Relaxed surfaces of AgHgTh4 (I422)

Miller indices refer to the conventional cell with roughly a = 7.6 Å, c = 5.9 Å. A slab's termination, or an adsorbate's site, needn't be the most stable one. Unless it was free, the lattice is the bulk crystal's, which may come from another functional.

A (211) slab (5 Ag, 5 Hg and 20 Th atoms), relaxed in r2SCAN+rVV10 with the first 8 atoms held:
30
Lattice="6.1458 0 0 2.0936 9.3681 0 0 0 28.8928" pbc="T T F"
Ag 3.444 4.148 12.234
Hg 2.094 6.222 13.709
Th 5.037 1.935 13.991
Th 3.816 8.898 14.338
Th 5.166 5.621 14.555
Th 1.852 3.216 14.902
Ag 6.889 8.297 15.184
Hg 3.444 1.003 16.659
Hg 3.486 7.218 7.698
Th 6.467 3.007 8.304
Th 3.033 0.53 8.593
Th 6.529 6.6 8.708
Th 3.228 4.255 9.046
Ag 8.196 9.339 9.103
Hg 4.768 2.04 10.765
Th 3.633 7.174 11.007
Th 6.508 4.726 11.433
Th 1.683 1.504 11.583
Th 6.605 8.422 11.909
Th 2.386 6.089 17.004
Th 5.22 3.658 17.305
Th 0.36 0.419 17.435
Th 5.338 7.352 17.876
Ag 2.115 3.114 18.134
Th 3.587 0.869 19.832
Hg 6.946 5.184 19.845
Th 2.402 7.974 20.174
Th 3.861 4.574 20.273
Th 6.547 2.094 20.55
Ag 5.395 7.3 21.062

A (211) slab (10 Ag, 10 Hg and 40 Th atoms), relaxed in r2SCAN+rVV10 with the first 26 atoms held:
60
Lattice="6.1458 0 0 -1.9587 18.7363 0 0 0 30.3675" pbc="T T F"
Ag 3.444 4.148 12.234
Ag -0.608 13.516 12.234
Hg 2.094 6.222 13.709
Hg 4.187 15.591 13.709
Th 5.037 1.935 13.991
Th 0.984 11.303 13.991
Th 3.816 8.898 14.338
Th -0.237 18.266 14.338
Th 5.166 5.621 14.555
Th 1.114 14.989 14.555
Th 1.852 3.216 14.902
Th 3.946 12.584 14.902
Ag 0.743 8.297 15.184
Ag 2.836 17.665 15.184
Hg 3.444 1.003 16.659
Hg -0.608 10.371 16.659
Th 2.335 6.083 16.94
Th 4.429 15.451 16.94
Th 5.166 3.678 17.287
Th 1.114 13.046 17.287
Th 0.371 0.401 17.504
Th 2.465 9.769 17.504
Th 5.296 7.364 17.851
Th 1.244 16.732 17.851
Ag 2.094 3.077 18.133
Ag 4.187 12.445 18.133
Hg -0.576 16.574 7.707
Th 0.398 3.034 8.329
Th 2.431 12.337 8.313
Th 3.028 0.526 8.604
Th 5.108 9.793 8.668
Th 2.467 15.957 8.703
Th 0.437 6.567 8.818
Th 3.283 4.322 9.069
Ag 2.05 9.291 9.14
Th -0.837 13.592 9.051
Ag 4.139 18.709 9.096
Hg 4.772 2.05 10.749
Hg 0.698 11.394 10.758
Th 3.627 7.17 10.971
Th -0.427 16.535 11.001
Th 2.453 14.09 11.427
Th 0.369 4.715 11.452
Th 1.695 1.501 11.586
Th 3.757 10.866 11.588
Th 0.442 8.412 11.923
Th 2.549 17.792 11.903
Th 3.561 0.868 19.843
Hg 0.745 5.16 19.785
Hg 2.839 14.564 19.796
Th -0.423 10.278 19.852
Th 2.395 7.874 20.181
Th -1.655 17.312 20.175
Th 3.818 4.575 20.27
Th -0.25 13.972 20.27
Th 0.366 2.101 20.575
Th 2.498 11.519 20.596
Ag -0.712 7.261 21.094
Ag 1.336 16.672 21.065
Hg 4.135 9.429 22.541

A (001) slab (5 Ag, 5 Hg and 20 Th atoms), relaxed in r2SCAN+rVV10 with the first 12 atoms held:
30
Lattice="7.6772 0 0 0 7.6772 0 0 0 28.5855" pbc="T T F"
Hg 0 0 12.132
Ag 3.839 3.839 12.132
Th 5.024 1.185 13.572
Th 1.185 2.653 13.572
Th 6.492 5.024 13.572
Th 2.653 6.492 13.572
Ag 0 0 15.013
Hg 3.839 3.839 15.013
Th 2.653 1.185 16.454
Th 6.492 2.653 16.454
Th 1.185 5.024 16.454
Th 5.024 6.492 16.454
Th 5.027 1.124 7.966
Th 1.124 2.651 7.966
Th 6.553 5.027 7.966
Th 2.651 6.553 7.966
Hg 3.839 3.839 9.072
Ag 0 0 9.159
Th 2.652 1.213 10.665
Th 6.465 2.652 10.665
Th 1.213 5.025 10.665
Th 5.025 6.465 10.665
Hg 0 0 17.922
Ag 3.839 3.839 17.93
Th 5.025 1.209 19.258
Th 1.209 2.652 19.258
Th 6.468 5.025 19.258
Th 2.652 6.468 19.258
Ag 0 0 20.856
Hg 3.839 3.839 21.015

A (332) slab (7 Ag, 7 Hg and 28 Th atoms), relaxed in r2SCAN+rVV10:
42
Lattice="10.207 0 0 0 10.8572 0 0 0 25.0398" pbc="T T F"
Hg 9.836 5.454 7.788
Ag 9.882 10.739 7.922
Th 4.692 6.533 8.121
Th 8.06 8.123 8.119
Th 4.655 9.704 8.136
Th 1.527 8.125 8.184
Hg 7.314 0.12 9.264
Ag 7.328 5.324 9.322
Th 2.25 0.969 9.44
Th 2.253 4.483 9.435
Th 5.46 2.713 9.517
Th 9.131 2.72 9.539
Th 9.968 6.476 10.944
Ag 4.899 0.035 11.022
Hg 4.912 5.423 11.049
Th 3.144 8.137 10.99
Th 9.977 9.865 10.968
Th 6.632 8.169 11.102
Th 0.715 2.736 12.327
Hg 2.44 0.028 12.52
Th 7.543 1.069 12.52
Th 7.543 4.359 12.52
Ag 2.44 5.423 12.52
Th 4.165 2.736 12.713
Th 8.455 8.169 13.938
Ag 10.188 0.035 14.018
Hg 10.175 5.423 13.991
Th 5.119 6.476 14.096
Th 1.736 8.137 14.05
Th 5.11 9.865 14.072
Th 5.956 2.72 15.5
Th 9.627 2.713 15.523
Th 2.63 0.969 15.6
Th 2.627 4.483 15.605
Ag 7.759 5.324 15.718
Hg 7.773 0.12 15.776
Th 0.188 6.533 16.919
Th 3.352 8.125 16.856
Th 7.027 8.123 16.921
Th 0.225 9.704 16.904
Ag 5.204 10.739 17.118
Hg 5.251 5.454 17.252

A (110) slab (3 Ag, 3 Hg and 12 Th atoms), relaxed in r2SCAN+rVV10 with the first 6 atoms held:
18
Lattice="5.7625 0 0 2.8812 5.4286 0 0 0 30.2294" pbc="T T F"
Th 1.441 1.038 13.239
Th 7.203 4.391 13.239
Th 4.322 2.714 14.915
Hg 0 0 15.953
Ag 2.881 0 15.953
Th 1.441 2.714 16.991
Th 4.389 1.086 7.962
Th 4.255 4.343 7.962
Th 1.441 2.714 9.247
Hg 2.881 0 10.534
Ag 0 0 10.565
Th 4.322 2.714 11.529
Th 4.322 1.084 18.678
Th 4.322 4.344 18.678
Th 1.441 2.714 20.303
Ag 0 0 21.447
Hg 2.881 0 21.527
Th 4.322 2.714 22.005

A (112) slab (5 Ag, 5 Hg and 20 Th atoms), relaxed in r2SCAN+rVV10:
30
Lattice="6.1458 0 0 0 10.8572 0 0 0 27.3717" pbc="T T F"
Th 3.129 2.755 8.043
Hg 1.43 0.041 8.366
Ag 1.437 5.355 8.485
Th 4.499 6.424 8.713
Th 4.52 9.843 8.748
Th 5.921 2.699 9.494
Th 1.547 8.153 10.193
Th 3.046 1.011 11.143
Hg 0.031 5.448 11.145
Ag 0.032 10.847 11.137
Th 3.066 4.416 11.151
Th 4.523 8.137 11.873
Th 0.216 2.722 12.939
Ag 4.795 5.458 13.686
Th 1.722 6.5 13.686
Th 1.722 9.798 13.686
Hg 4.795 10.832 13.686
Th 3.229 2.722 14.433
Th 5.067 8.137 15.499
Th 0.398 1.011 16.228
Th 0.378 4.416 16.22
Hg 3.413 5.448 16.226
Ag 3.412 10.847 16.234
Th 1.898 8.153 17.179
Th 3.67 2.699 17.877
Th 5.07 9.843 18.624
Th 5.092 6.424 18.659
Ag 2.008 5.355 18.887
Hg 2.014 0.041 19.006
Th 0.315 2.755 19.329

A (312) slab (6 Ag, 6 Hg and 24 Th atoms), relaxed in r2SCAN+rVV10 with the first 14 atoms held:
36
Lattice="6.1458 0 0 0.7428 14.8832 0 0 0 26.3226" pbc="T T F"
Th 3.073 3.203 11.086
Th 1.722 6.458 11.523
Th 5.037 8.884 11.66
Ag 4.795 5.701 12.233
Hg 2.094 13.142 12.233
Th 1.852 9.959 12.806
Th 5.166 12.385 12.943
Th 3.073 0.757 13.38
Th 0.241 3.183 13.516
Ag 0 0 14.09
Hg 3.444 7.442 14.09
Th 3.203 4.258 14.663
Th 0.371 6.684 14.8
Th 5.166 9.94 15.236
Th 4.496 2.954 8.05
Th 1.721 5.348 8.136
Ag 1.45 2.177 8.447
Hg 4.824 9.63 8.393
Th 4.637 6.45 9.133
Th 1.721 8.818 9.279
Th 6.468 12.064 9.841
Th 3.683 14.609 9.87
Ag 3.396 11.401 10.198
Hg 6.172 3.935 10.41
Th 5.886 0.745 10.911
Th 2.342 12.375 15.408
Ag 2.052 9.218 15.938
Hg 4.839 1.728 16.16
Th 5.295 13.405 16.424
Th 1.75 1.019 16.465
Th 0.309 4.379 17.047
Th 3.538 6.676 17.18
Ag 3.292 3.534 17.785
Hg 0.679 11.022 17.983
Th 6.467 7.793 18.146
Th 3.759 10.157 18.249
